Relaxed structures: P42/mnm IrO2(110) on Pm-3m SrTiO3(100)

4 cells of IrO2(110) on 5 of SrTiO3(100), with [1-1-2] along [012]; the film is strained by −2.3% and −2.4% in the plane and +1.1% along its normal. The learned potential PET-MAD placed the film on the substrate, for up to three pairs of terminations. DFT then relaxed up to 6 Å on each side of the interface, with the rest of the substrate held and the rest of the film rigid, and the same atoms of each slab alone.

The interface (32 Ir, 139 O, 25 Sr and 25 Ti atoms), relaxed in r2SCAN+rVV10:
221
Lattice="3.902 7.804 0 -7.804 3.902 0 0 0 44.8" pbc="T T F"
O -1.954 1.948 6.737
O -5.856 5.85 6.737
O -1.954 5.85 6.737
O 1.948 5.85 6.737
O -1.954 9.752 6.737
Sr -7.8 3.904 6.945
Sr -3.898 3.904 6.945
Sr 0.004 3.904 6.945
Sr -3.898 7.806 6.945
Sr 0.004 7.806 6.945
Ti -1.95 1.952 8.637
Ti -5.852 5.854 8.637
Ti -1.95 5.854 8.637
Ti 1.952 5.854 8.637
Ti -1.95 9.756 8.637
O -0.001 1.949 8.683
O -5.854 3.9 8.682
O -1.952 3.9 8.682
O 1.95 3.9 8.682
O -3.903 5.851 8.683
O -0.001 5.851 8.683
O -1.952 7.802 8.682
O 1.95 7.802 8.682
O -3.903 9.753 8.683
O -0.001 9.753 8.683
O -1.952 1.949 10.648
O -5.854 5.851 10.648
O -1.952 5.851 10.648
O 1.95 5.851 10.648
O -1.952 9.753 10.648
Sr -7.802 3.903 10.69
Sr -3.9 3.903 10.69
Sr 0.002 3.903 10.69
Sr -3.9 7.805 10.69
Sr 0.002 7.805 10.69
O -3.902 1.951 12.583
Ti -1.951 1.951 12.583
O 0 1.951 12.583
O -5.853 3.902 12.583
O -1.951 3.902 12.583
O 1.951 3.902 12.583
Ti -5.853 5.853 12.583
O -3.902 5.853 12.583
Ti -1.951 5.853 12.583
O 0 5.853 12.583
Ti 1.951 5.853 12.583
O -1.951 7.804 12.583
O 1.951 7.804 12.583
O -3.902 9.755 12.583
Ti -1.951 9.755 12.583
Sr 0 0 14.534
O -1.951 1.951 14.534
Sr -3.902 3.902 14.534
Sr 0 3.902 14.534
O -5.853 5.853 14.534
O -1.951 5.853 14.534
O 1.951 5.853 14.534
Sr -3.902 7.804 14.534
Sr 0 7.804 14.534
O -1.951 9.755 14.534
O -3.902 1.951 16.485
Ti -1.951 1.951 16.485
O 0 1.951 16.485
O -5.853 3.902 16.485
O -1.951 3.902 16.485
O 1.951 3.902 16.485
Ti -5.853 5.853 16.485
O -3.902 5.853 16.485
Ti -1.951 5.853 16.485
O 0 5.853 16.485
Ti 1.951 5.853 16.485
O -1.951 7.804 16.485
O 1.951 7.804 16.485
O -3.902 9.755 16.485
Ti -1.951 9.755 16.485
Sr 0 0 18.436
O -1.951 1.951 18.436
Sr -3.902 3.902 18.436
Sr 0 3.902 18.436
O -5.853 5.853 18.436
O -1.951 5.853 18.436
O 1.951 5.853 18.436
Sr -3.902 7.804 18.436
Sr 0 7.804 18.436
O -1.951 9.755 18.436
O -1.949 3.901 20.301
O 0.029 5.873 20.283
O -0.026 9.733 20.284
Ti -1.958 1.969 20.395
O -0.012 1.958 20.405
O -5.859 3.9 20.38
O -3.886 5.845 20.405
Ti -1.952 5.839 20.396
Ti -5.857 5.855 20.397
Ti 1.915 5.86 20.389
O -5.843 7.804 20.38
O -1.977 7.831 20.435
O 1.982 7.776 20.434
Ti -1.922 9.751 20.385
O -3.898 9.754 20.494
O -2.181 2.037 22.249
O -1.718 5.766 22.248
Sr -3.894 3.902 22.254
Sr -0.008 3.903 22.253
O -5.852 5.852 22.318
Sr -3.946 7.838 22.255
Sr -0.001 7.804 22.254
Sr -3.861 11.671 22.254
O 1.722 5.737 22.507
O -1.72 9.875 22.512
O 0.022 1.879 23.889
O -3.922 5.923 23.889
O -1.836 7.602 23.928
O 1.833 8.007 23.931
O -3.904 9.754 23.943
O -1.95 3.902 23.955
Ti -1.712 2.051 24.228
Ti -2.187 5.755 24.23
Ti -5.852 5.852 24.312
Ti 2.092 6.302 24.405
Ti -2.092 9.311 24.397
O -5.651 4.309 25.191
O 0.436 6.058 25.166
O -6.055 7.392 25.192
O -0.443 9.546 25.171
O 3.239 7.221 25.999
O -3.246 8.382 26
O -1.536 2.411 26.051
O -2.371 5.389 26.051
O -3.761 3.333 27.235
Ir 1.478 3.404 27.195
Ir -5.386 4.397 27.195
O -0.147 4.468 27.232
O 2.108 5.23 27.233
O -7.008 5.467 27.204
O -4.703 6.236 27.206
Ir 0.476 6.311 27.174
O -1.107 7.444 27.182
O 1.101 8.162 27.183
Ir -0.483 9.294 27.176
O -2.114 10.375 27.233
Ir -1.009 0.931 27.257
Ir -1.954 3.9 27.293
Ir -2.899 6.869 27.257
Ir -3.905 9.752 27.255
O -1.467 2.419 28.495
O -2.44 5.381 28.494
O 3.381 7.293 28.497
O -3.386 8.31 28.498
O 1.437 3.4 29.185
O -5.35 4.398 29.185
O 0.487 6.348 29.18
O -0.498 9.254 29.181
O 0.144 1.346 30.435
Ir -1.468 2.436 30.443
Ir -4.88 2.923 30.426
O -3.08 3.525 30.435
O -0.835 4.277 30.436
Ir 0.968 4.875 30.425
Ir -2.447 5.365 30.442
Ir -5.859 5.85 30.429
O -4.059 6.457 30.435
O -1.807 7.202 30.444
Ir 3.405 7.313 30.442
Ir -0.005 7.801 30.428
Ir -3.418 8.292 30.443
O 1.794 8.405 30.443
O -5.034 9.375 30.437
O -2.783 10.133 30.438
O 1.458 3.411 31.675
O -5.371 4.387 31.675
O 0.483 6.338 31.675
O -0.493 9.264 31.675
O -1.464 2.438 32.398
O -2.44 5.364 32.398
O 3.413 7.315 32.398
O -3.415 8.29 32.398
Ir -0.984 0.972 33.642
O -3.758 3.299 33.597
Ir 1.461 3.415 33.645
Ir -1.959 3.898 33.642
Ir -5.367 4.39 33.645
O 2.095 5.25 33.597
O -4.734 6.226 33.597
Ir 0.486 6.341 33.645
Ir -2.935 6.825 33.642
O 1.119 8.177 33.597
Ir -0.49 9.268 33.645
Ir -3.91 9.751 33.642
O -0.16 4.499 33.698
O -6.988 5.475 33.698
O -1.135 7.426 33.698
O -2.111 10.352 33.698
O -1.555 2.409 34.864
O -2.531 5.335 34.864
O 3.322 7.286 34.864
O -3.506 8.262 34.864
O 1.554 3.449 35.599
O -5.274 4.425 35.599
O 0.579 6.376 35.599
O -0.397 9.303 35.599
O 0.22 1.378 36.813
Ir -1.388 2.469 36.785
O -0.756 4.304 36.813
Ir -2.364 5.396 36.785
O -1.731 7.231 36.813
Ir 3.489 7.347 36.785
Ir -3.339 8.322 36.785
O -2.707 10.157 36.813
Ir -4.806 2.956 36.877
Ir 1.047 4.907 36.877
Ir -5.782 5.883 36.877
Ir 0.071 7.834 36.877
O -2.994 3.558 36.996
O -3.97 6.485 36.996
O 1.883 8.436 36.996
O -4.945 9.411 36.996
O 1.471 3.422 38.054
O -5.357 4.397 38.054
O 0.496 6.348 38.054
O -0.48 9.275 38.054

The strained slab of P42/mnm IrO2(110) alone (32 Ir and 64 O atoms), relaxed in r2SCAN+rVV10:
96
Lattice="3.902 7.804 0 -7.804 3.902 0 0 0 25.6" pbc="T T F"
O -1.43 2.449 6.759
O -2.405 5.375 6.759
O 3.448 7.326 6.759
O -3.381 8.302 6.759
O -0.1 4.517 7.918
O -6.929 5.493 7.918
O -1.076 7.444 7.918
O -2.051 10.37 7.918
Ir -0.928 0.99 7.954
O -3.707 3.315 7.978
Ir 1.512 3.429 8.041
Ir -1.904 3.916 7.954
Ir -5.317 4.404 8.041
O 2.146 5.266 7.978
O -4.683 6.241 7.977
Ir 0.536 6.356 8.041
Ir -2.879 6.843 7.954
O 1.17 8.193 7.978
Ir -0.439 9.282 8.041
Ir -3.855 9.769 7.954
O -1.427 2.449 9.219
O -2.402 5.376 9.219
O 3.45 7.327 9.219
O -3.378 8.302 9.219
O 1.383 3.385 9.962
O -5.446 4.36 9.962
O 0.407 6.311 9.962
O -0.568 9.238 9.962
O 0.137 1.344 11.208
Ir -1.47 2.434 11.18
Ir -4.887 2.921 11.196
O -3.085 3.522 11.155
O -0.838 4.271 11.208
Ir 0.966 4.872 11.196
Ir -2.446 5.361 11.18
Ir -5.863 5.847 11.196
O -4.06 6.448 11.155
O -1.813 7.197 11.208
Ir 3.407 7.312 11.18
Ir -0.01 7.798 11.196
Ir -3.421 8.287 11.18
O 1.793 8.399 11.155
O -5.036 9.375 11.155
O -2.789 10.124 11.208
O 1.458 3.41 12.439
O -5.371 4.385 12.439
O 0.482 6.336 12.439
O -0.493 9.263 12.439
O -1.465 2.436 13.162
O -2.44 5.362 13.162
O 3.413 7.313 13.162
O -3.416 8.289 13.162
Ir -0.984 0.97 14.406
O -3.759 3.298 14.361
Ir 1.461 3.413 14.409
Ir -1.96 3.897 14.406
Ir -5.368 4.389 14.409
O 2.094 5.249 14.361
O -4.734 6.224 14.361
Ir 0.485 6.34 14.409
Ir -2.935 6.823 14.406
O 1.119 8.175 14.361
Ir -0.49 9.266 14.409
Ir -3.911 9.75 14.406
O -0.16 4.498 14.461
O -6.989 5.473 14.461
O -1.136 7.424 14.461
O -2.111 10.351 14.461
O -1.556 2.407 15.628
O -2.531 5.334 15.628
O 3.322 7.285 15.628
O -3.507 8.26 15.628
O 1.554 3.448 16.363
O -5.275 4.423 16.363
O 0.579 6.374 16.363
O -0.397 9.301 16.363
Ir -1.389 2.468 17.549
Ir -2.364 5.394 17.549
Ir 3.489 7.345 17.549
Ir -3.34 8.321 17.549
O 0.219 1.376 17.577
Ir -4.807 2.955 17.641
O -0.756 4.303 17.577
Ir 1.046 4.906 17.641
Ir -5.782 5.881 17.641
O -1.732 7.229 17.577
Ir 0.071 7.832 17.641
O -2.707 10.156 17.577
O -2.995 3.557 17.76
O -3.97 6.483 17.76
O 1.883 8.434 17.76
O -4.946 9.41 17.76
O 1.471 3.42 18.818
O -5.358 4.396 18.818
O 0.495 6.347 18.818
O -0.48 9.273 18.818

The interface (32 Ir, 139 O, 25 Sr and 25 Ti atoms), relaxed in r2SCAN+rVV10:
221
Lattice="3.902 7.804 0 -7.804 3.902 0 0 0 44.8" pbc="T T F"
Ti -2.012 1.905 6.747
O -3.856 1.979 6.66
O 0.046 1.979 6.66
O -5.815 3.936 6.654
O -1.913 3.936 6.654
Ti -5.914 5.807 6.747
Ti -2.012 5.807 6.747
Ti 1.89 5.807 6.747
O -3.856 5.881 6.66
O 0.046 5.881 6.66
O -5.815 7.838 6.654
O -1.913 7.838 6.654
O 1.989 7.838 6.654
Ti -2.012 9.709 6.747
O -3.856 9.783 6.66
Sr -3.937 3.886 8.488
Sr -0.035 3.886 8.488
Sr -3.937 7.788 8.488
Sr -0.035 7.788 8.488
Sr 3.867 7.788 8.488
O -1.932 1.957 8.588
O -5.834 5.859 8.588
O -1.932 5.859 8.588
O 1.97 5.859 8.588
O -1.932 9.761 8.588
O -3.88 1.952 10.538
O 0.022 1.952 10.538
O -5.825 3.902 10.539
O -1.923 3.902 10.539
O -3.88 5.854 10.538
O 0.022 5.854 10.538
O -5.825 7.804 10.539
O -1.923 7.804 10.539
O 1.979 7.804 10.539
O -3.88 9.755 10.538
Ti -1.994 1.948 10.556
Ti -5.896 5.85 10.556
Ti -1.994 5.85 10.556
Ti 1.908 5.85 10.556
Ti -1.994 9.752 10.556
Sr 0 0 12.478
O -1.951 1.951 12.478
Sr -3.902 3.902 12.478
Sr 0 3.902 12.478
O -5.853 5.853 12.478
O -1.951 5.853 12.478
O 1.951 5.853 12.478
Sr -3.902 7.804 12.478
Sr 0 7.804 12.478
O -1.951 9.755 12.478
O -3.902 1.951 14.429
Ti -1.951 1.951 14.429
O 0 1.951 14.429
O -5.853 3.902 14.429
O -1.951 3.902 14.429
O 1.951 3.902 14.429
Ti -5.853 5.853 14.429
O -3.902 5.853 14.429
Ti -1.951 5.853 14.429
O 0 5.853 14.429
Ti 1.951 5.853 14.429
O -1.951 7.804 14.429
O 1.951 7.804 14.429
O -3.902 9.755 14.429
Ti -1.951 9.755 14.429
Sr 0 0 16.38
O -1.951 1.951 16.38
Sr -3.902 3.902 16.38
Sr 0 3.902 16.38
O -5.853 5.853 16.38
O -1.951 5.853 16.38
O 1.951 5.853 16.38
Sr -3.902 7.804 16.38
Sr 0 7.804 16.38
O -1.951 9.755 16.38
O -3.902 1.951 18.331
Ti -1.951 1.951 18.331
O 0 1.951 18.331
O -5.853 3.902 18.331
O -1.951 3.902 18.331
O 1.951 3.902 18.331
Ti -5.853 5.853 18.331
O -3.902 5.853 18.331
Ti -1.951 5.853 18.331
O 0 5.853 18.331
Ti 1.951 5.853 18.331
O -1.951 7.804 18.331
O 1.951 7.804 18.331
O -3.902 9.755 18.331
Ti -1.951 9.755 18.331
O -5.94 5.866 20.239
O -1.855 9.73 20.242
O -1.966 1.95 20.315
Sr -3.957 3.952 20.251
Sr 0.059 3.975 20.275
O -1.879 5.79 20.28
O 1.871 5.917 20.27
Sr -0.064 7.731 20.272
Sr -3.902 7.802 20.258
Sr -3.854 11.648 20.251
O -3.899 5.872 22.039
O -3.908 9.724 22.015
Ti -1.959 1.948 22.104
O -5.859 3.894 22.156
O 1.932 3.926 22.229
O -1.932 7.767 22.248
Ti -2.004 5.832 22.341
Ti -5.846 5.861 22.283
Ti 1.998 5.865 22.34
Ti -1.975 9.741 22.3
O -0.06 1.967 22.437
O -1.974 3.84 22.382
O -0.005 5.842 22.387
O 1.962 7.863 22.381
O -3.85 1.93 22.476
Sr -3.928 7.792 24.016
Sr -7.669 3.947 24.149
O -5.619 5.812 24.054
Sr 0.004 7.707 24.134
O -2.232 9.781 24.069
Sr -4.024 3.875 24.157
Sr -0.032 3.967 24.152
O -2.22 5.802 24.22
O 2.229 5.891 24.183
O -1.83 2.019 25.244
O 1.072 3.029 26.138
O -5.795 3.955 26.083
O 0.067 5.911 26.131
O -0.894 8.818 26.137
O -0.258 0.923 27.244
Ir -1.869 2.015 27.158
O -3.481 3.112 27.194
O 1.395 7.982 27.239
O -1.226 3.85 27.265
Ir -2.822 4.956 27.337
O 2.374 5.052 27.325
Ir -6.25 5.436 27.32
O -4.448 6.037 27.26
O -2.209 6.792 27.34
O -3.189 9.7 27.307
Ir -1.391 10.303 27.324
Ir 0.578 4.458 27.368
Ir 2.991 6.884 27.361
Ir -0.41 7.379 27.367
Ir -3.812 7.872 27.409
O 1.056 2.983 28.587
O -5.784 3.965 28.562
O 0.072 5.915 28.609
O -0.899 8.848 28.589
O -1.909 2.003 29.238
O -2.967 4.889 29.281
O 2.981 6.895 29.303
O -3.962 7.82 29.342
O 0.38 1.143 30.519
O -4.204 2.858 30.543
Ir 1.017 2.978 30.54
Ir -2.398 3.447 30.514
Ir -5.814 3.95 30.527
O -0.599 4.064 30.518
Ir 0.038 5.905 30.546
Ir -3.38 6.382 30.544
O -1.579 6.989 30.514
O 0.676 7.745 30.546
Ir 2.476 8.361 30.519
Ir -0.937 8.829 30.537
Ir -4.352 9.321 30.549
O -2.549 9.914 30.513
O 1.648 4.819 30.561
O -5.182 5.785 30.556
O -1.912 2.001 31.782
O -2.888 4.927 31.782
O 2.965 6.878 31.782
O -3.863 7.854 31.782
O 1.018 2.978 32.505
O -5.81 3.954 32.505
O 0.043 5.905 32.505
O -0.933 8.831 32.505
O -0.3 0.914 33.704
O -1.276 3.84 33.704
Ir 0.523 4.439 33.749
Ir -6.305 5.415 33.749
O -2.251 6.766 33.704
Ir -0.452 7.365 33.749
O -3.227 9.693 33.704
Ir -1.428 10.292 33.749
Ir -1.909 2.005 33.752
O -3.53 3.089 33.804
Ir -2.884 4.931 33.752
O 2.323 5.04 33.804
O -4.506 6.015 33.804
Ir 2.969 6.882 33.752
Ir -3.86 7.857 33.752
O 1.347 7.966 33.804
O 0.927 2.95 34.971
O -5.901 3.925 34.971
O -0.048 5.876 34.971
O -1.024 8.803 34.971
O -1.816 2.039 35.706
O -2.791 4.966 35.706
O 3.062 6.917 35.706
O -3.767 7.892 35.706
O -4.126 2.894 36.92
Ir 1.095 3.01 36.892
Ir -5.734 3.985 36.892
O 1.727 4.845 36.92
O -5.102 5.82 36.92
Ir 0.119 5.936 36.892
O 0.751 7.771 36.92
Ir -0.856 8.863 36.892
Ir -2.324 3.497 36.984
Ir -3.299 6.423 36.984
Ir 2.554 8.374 36.984
Ir -4.275 9.35 36.984
O 0.464 1.173 37.103
O -0.511 4.099 37.103
O -1.487 7.025 37.103
O -2.462 9.952 37.103
O -1.899 2.012 38.161
O -2.875 4.938 38.161
O 2.978 6.889 38.161
O -3.85 7.865 38.161
